Relaxed surfaces of Rb2ZnH4 (Pnma)

Miller indices refer to the conventional cell with roughly a = 8.1 Å, b = 6.0 Å, c = 10.7 Å. A slab's termination, or an adsorbate's site, needn't be the most stable one. Unless it was free, the lattice is the bulk crystal's, which may come from another functional.

A (001) slab (16 H, 8 Rb and 4 Zn atoms), relaxed in r2SCAN:
28
Lattice="6.0022 0 0 0 8.1404 0 0 0 25.0834" pbc="T T F"
Rb 1.501 3.699 8.021
H 3.155 1.497 8.409
H 5.848 1.497 8.409
H 4.502 3.822 8.869
Zn 4.502 2.173 9.038
Rb 4.502 7.041 8.988
H 1.501 6.321 9.094
H 4.502 1.726 10.653
Zn 1.501 5.987 10.706
Rb 1.501 1.264 10.943
H 1.501 4.365 10.988
H 0.164 6.669 11.4
H 2.837 6.669 11.4
Rb 4.502 4.26 11.863
Rb 4.502 0.19 13.22
H 0.164 2.599 13.684
H 2.837 2.599 13.684
H 1.501 0.295 14.095
Rb 1.501 5.334 14.14
Zn 1.501 1.917 14.377
H 4.502 5.796 14.431
H 1.501 2.251 15.989
Zn 4.502 6.243 16.045
Rb 4.502 2.971 16.096
H 4.502 7.892 16.214
H 3.155 5.567 16.674
H 5.848 5.567 16.674
Rb 1.501 7.769 17.062

A (010) slab (32 H, 16 Rb and 8 Zn atoms), relaxed in r2SCAN:
56
Lattice="8.1404 0 0 0 10.557 0 0 0 27.589" pbc="T T F"
H 6.775 1.498 8.096
H 2.704 3.781 8.096
Rb 1.327 1.393 9.173
Rb 5.397 3.885 9.173
Zn 6.135 0.713 9.358
H 4.483 0.834 9.438
H 0.412 4.444 9.438
Zn 2.065 4.566 9.358
H 2.525 6.151 9.448
H 6.595 9.685 9.448
Rb 8.095 7.266 9.457
Rb 4.025 8.57 9.457
H 6.703 1.476 10.743
H 2.632 3.803 10.743
H 5.642 6.735 10.779
H 1.572 9.1 10.779
Zn 6.183 6.109 12.207
Zn 2.112 9.727 12.207
H 1.648 0.747 12.272
Rb 4.262 1.945 12.32
Rb 0.192 3.334 12.32
H 5.718 4.532 12.272
H 7.815 6.294 12.289
H 3.745 9.541 12.289
Rb 2.79 6.263 12.358
Rb 6.86 9.572 12.358
H 5.499 6.904 13.48
H 1.429 8.932 13.48
H 6.711 1.625 14.109
H 2.641 3.653 14.109
Rb 1.281 0.985 15.232
Rb 5.351 4.294 15.232
H 4.395 1.016 15.3
H 0.325 4.262 15.3
H 2.423 6.025 15.317
Rb 7.948 7.223 15.269
Rb 3.878 8.612 15.269
H 6.493 9.81 15.317
Zn 6.028 0.83 15.382
Zn 1.958 4.448 15.382
H 6.569 1.457 16.81
H 2.499 3.822 16.81
H 5.508 6.754 16.846
H 1.438 9.081 16.846
H 1.545 0.872 18.141
Rb 4.116 1.987 18.132
Rb 0.046 3.291 18.132
H 5.616 4.406 18.141
Zn 6.076 5.991 18.231
H 7.728 6.112 18.151
H 3.658 9.723 18.151
Zn 2.005 9.844 18.231
Rb 2.744 6.672 18.416
Rb 6.814 9.164 18.416
H 5.436 6.776 19.493
H 1.366 9.059 19.493

A (111) slab (48 H, 24 Rb and 12 Zn atoms), relaxed in r2SCAN:
84
Lattice="10.114 0 0 3.562 11.6098 0 0 0 29.0381" pbc="T T F"
H 10.296 3.134 8.055
Rb 11.121 6.229 8.29
Rb 2.894 2.704 8.394
H 12.631 8.72 8.797
H 9.983 9.275 8.889
Rb 3.741 11.38 8.945
H 3.202 0.323 9.567
Zn 9.78 3.173 9.636
H 3.19 5.183 9.61
H 5.956 9.388 9.692
Zn 11.35 9.072 9.759
Rb 6.082 0.501 9.862
H 8.575 2.094 9.941
H 9.374 4.725 10.055
H 4.937 3.205 10.178
H 5.78 5.795 10.243
Zn 4.534 4.785 10.488
Rb 7.992 7.554 10.459
H 0.967 2.696 10.57
Zn 6.459 10.656 10.578
H 11.747 10.376 10.689
H 11.103 7.773 10.763
Rb 4.036 8.01 11.406
H 7.785 10.366 11.497
H 5.198 11.103 11.554
H 4.116 4.854 12.09
Rb 7.295 4.084 12.197
Rb 11.356 5.213 12.162
Rb 3.396 1.935 12.393
Rb 9.423 0.777 12.569
H 6.526 1.113 12.555
H 9.067 6.665 13.101
H 6.484 7.357 13.185
Rb 10.263 9.515 13.15
H 3.178 9.875 13.942
H 9.766 3.316 14.002
H 2.432 7.315 14.003
Zn 7.806 7.026 14.1
Zn 6.175 1.199 14.157
Rb 6.111 10.115 14.187
H 4.888 0.233 14.495
H 1.378 1.265 14.541
H 5.746 2.755 14.497
H 2.236 3.787 14.543
Zn 0.949 2.822 14.881
Rb 4.575 5.515 14.851
Zn 2.88 8.604 14.938
H 7.472 0.704 15.036
H 8.254 8.315 15.036
H 7.508 5.755 15.097
Rb 10.537 6.116 15.888
H 4.202 8.273 15.854
H 11.733 8.965 15.937
H 10.712 2.908 16.483
Rb 7.815 3.243 16.469
Rb 3.728 2.085 16.645
Rb 13.505 11.546 16.841
Rb 9.444 10.417 16.876
H 6.57 10.776 16.948
H 5.488 4.527 17.484
H 2.901 5.264 17.542
Rb 6.65 7.62 17.632
H 9.053 5.254 18.349
H 9.697 7.857 18.275
H 6.157 1.324 18.468
Zn 4.227 4.974 18.46
Zn 6.152 10.845 18.55
Rb 2.694 8.077 18.579
H 4.906 9.835 18.796
H 2.187 0.816 18.86
H 11.426 10.906 18.984
H 8.663 1.926 19.098
Rb 11.156 3.519 19.176
H 4.73 6.242 19.346
Zn 9.45 6.558 19.279
Zn 7.458 0.847 19.402
H 7.496 10.448 19.428
H 3.922 3.698 19.471
Rb 6.945 4.25 20.093
H 10.816 6.355 20.149
H 8.169 6.91 20.241
Rb 4.23 1.317 20.644
Rb 9.679 9.401 20.749
H 6.942 0.886 20.983

A (102) slab (48 H, 24 Rb and 12 Zn atoms), relaxed in r2SCAN:
84
Lattice="6.0022 0 0 0 19.404 0 0 0 28.9126" pbc="T T F"
H 4.502 0.909 8.143
Rb 4.502 17.301 8.268
Rb 4.502 3.806 8.545
H 1.501 11.684 8.558
Rb 4.502 12.188 8.743
H 1.501 8.909 8.846
H 1.501 3.737 9.243
Rb 4.502 8.186 9.5
Zn 1.501 10.374 9.542
H 3.186 14.906 9.507
H 5.817 14.906 9.507
Zn 4.502 0.621 9.755
H 0.118 5.917 10.034
H 2.883 5.917 10.034
H 3.203 19.065 10.13
H 5.8 19.065 10.13
Zn 1.501 5.04 10.233
H 0.158 10.496 10.53
H 2.843 10.496 10.53
Zn 4.502 14.926 10.502
H 4.502 1.968 10.684
Rb 1.501 16.926 10.796
Rb 1.501 1.678 11.359
H 4.502 13.563 11.427
H 4.502 16.297 11.383
Rb 1.501 13.121 11.565
H 1.501 4.581 11.842
Rb 1.501 7.925 12.029
Rb 4.502 4.674 12.314
H 4.502 8.008 12.494
Rb 4.502 10.878 12.923
Rb 4.502 18.857 12.993
H 1.501 18.43 13.162
H 1.501 15.7 13.37
H 3.155 2.177 13.792
H 5.848 2.177 13.792
H 1.501 10.515 13.825
Zn 4.502 7.578 14.095
Rb 4.502 15.038 14.073
Zn 1.501 17.132 14.188
H 3.156 6.678 14.378
H 5.848 6.678 14.378
H 0.155 12.726 14.534
H 2.847 12.726 14.534
Zn 4.502 2.272 14.724
Rb 1.501 4.366 14.84
Zn 1.501 11.826 14.818
H 4.502 8.889 15.087
H 0.154 17.227 15.121
H 2.847 17.227 15.121
H 4.502 3.704 15.543
H 4.502 0.974 15.75
Rb 1.501 0.547 15.919
Rb 1.501 8.526 15.989
H 1.501 11.396 16.419
Rb 1.501 14.73 16.598
Rb 4.502 11.479 16.884
H 4.502 14.823 17.071
Rb 4.502 6.283 17.348
H 1.501 3.107 17.53
H 1.501 5.841 17.486
Rb 4.502 17.726 17.554
Rb 4.502 2.478 18.116
H 1.501 17.436 18.228
Zn 1.501 4.478 18.41
H 3.159 8.908 18.383
H 5.844 8.908 18.383
Zn 4.502 14.364 18.68
H 0.202 0.339 18.783
H 2.799 0.339 18.783
H 3.119 13.487 18.879
H 5.884 13.487 18.879
Zn 1.501 18.783 19.158
H 0.185 4.498 19.405
H 2.816 4.498 19.405
Zn 4.502 9.03 19.371
Rb 1.501 11.218 19.413
H 4.502 15.667 19.67
H 4.502 10.495 20.066
Rb 1.501 7.216 20.17
H 4.502 7.72 20.354
Rb 1.501 15.598 20.368
Rb 1.501 2.103 20.645
H 1.501 18.495 20.769
